Relaxed surfaces of BiPbReO7 (R-3)

Miller indices refer to the conventional cell with roughly a = 5.6 Å, c = 36.3 Å. A slab's termination, or an adsorbate's site, needn't be the most stable one. Unless it was free, the lattice is the bulk crystal's, which may come from another functional.

A (0001) slab (2 Bi, 14 O, 2 Pb and 2 Re atoms), relaxed in r2SCAN+rVV10:
20
Lattice="5.6011 0 0 -2.8005 4.8507 0 0 0 26.969" pbc="T T F"
O 0 0 7.032
Re 0 0 8.724
O 0.738 1.464 9.316
O -1.901 3.479 9.316
O 1.163 4.757 9.316
Pb 0 3.234 10.875
O 1.742 0.199 12.314
O 4.558 1.41 12.314
O 2.101 3.242 12.314
Bi 0 0 13.503
Bi 2.801 1.617 13.466
O 3.844 0.207 14.655
O 1.058 1.418 14.655
O 3.5 3.225 14.655
Pb 0 3.234 16.094
O 2.063 0.152 17.653
O 4.438 1.71 17.653
O 1.901 2.988 17.653
Re 2.801 1.617 18.245
O 2.801 1.617 19.937

A (0001) slab (4 Bi, 28 O, 4 Pb and 4 Re atoms), relaxed in r2SCAN+rVV10 with the first 22 atoms held:
40
Lattice="5.6011 0 0 -2.8005 4.8507 0 0 0 38.8636" pbc="T T F"
Bi 2.801 1.617 13.449
Bi 0 0 13.519
O 3.811 0.168 14.629
O 1.04 1.466 14.629
O 3.55 3.217 14.629
Pb 0 3.234 16.123
O 1.773 0.366 17.367
O 4.397 1.352 17.367
O 2.231 3.132 17.367
Re 2.801 1.617 17.988
O 0 3.234 19.155
O 2.801 1.617 19.709
Re 0 3.234 20.875
O 0.569 1.719 21.496
O -1.597 3.498 21.496
O 1.027 4.484 21.496
Pb 2.801 1.617 22.741
O -0.75 1.634 24.235
O 1.76 3.384 24.235
O -1.011 4.683 24.235
Bi 0 0 25.344
Bi 0 3.234 25.414
O 0 0 7.044
Re 0 0 8.737
O 0.737 1.465 9.327
O -1.9 3.48 9.327
O 1.163 4.757 9.327
Pb 0 3.234 10.887
O 1.73 0.204 12.312
O 4.559 1.397 12.312
O 2.112 3.25 12.312
O 0.689 1.6 26.551
O -1.759 3.454 26.551
O 1.07 4.647 26.551
Pb 2.801 1.617 27.977
O 1.637 0.094 29.536
O 4.701 1.371 29.536
O 2.063 3.386 29.536
Re 0 0 30.127
O 0 0 31.819
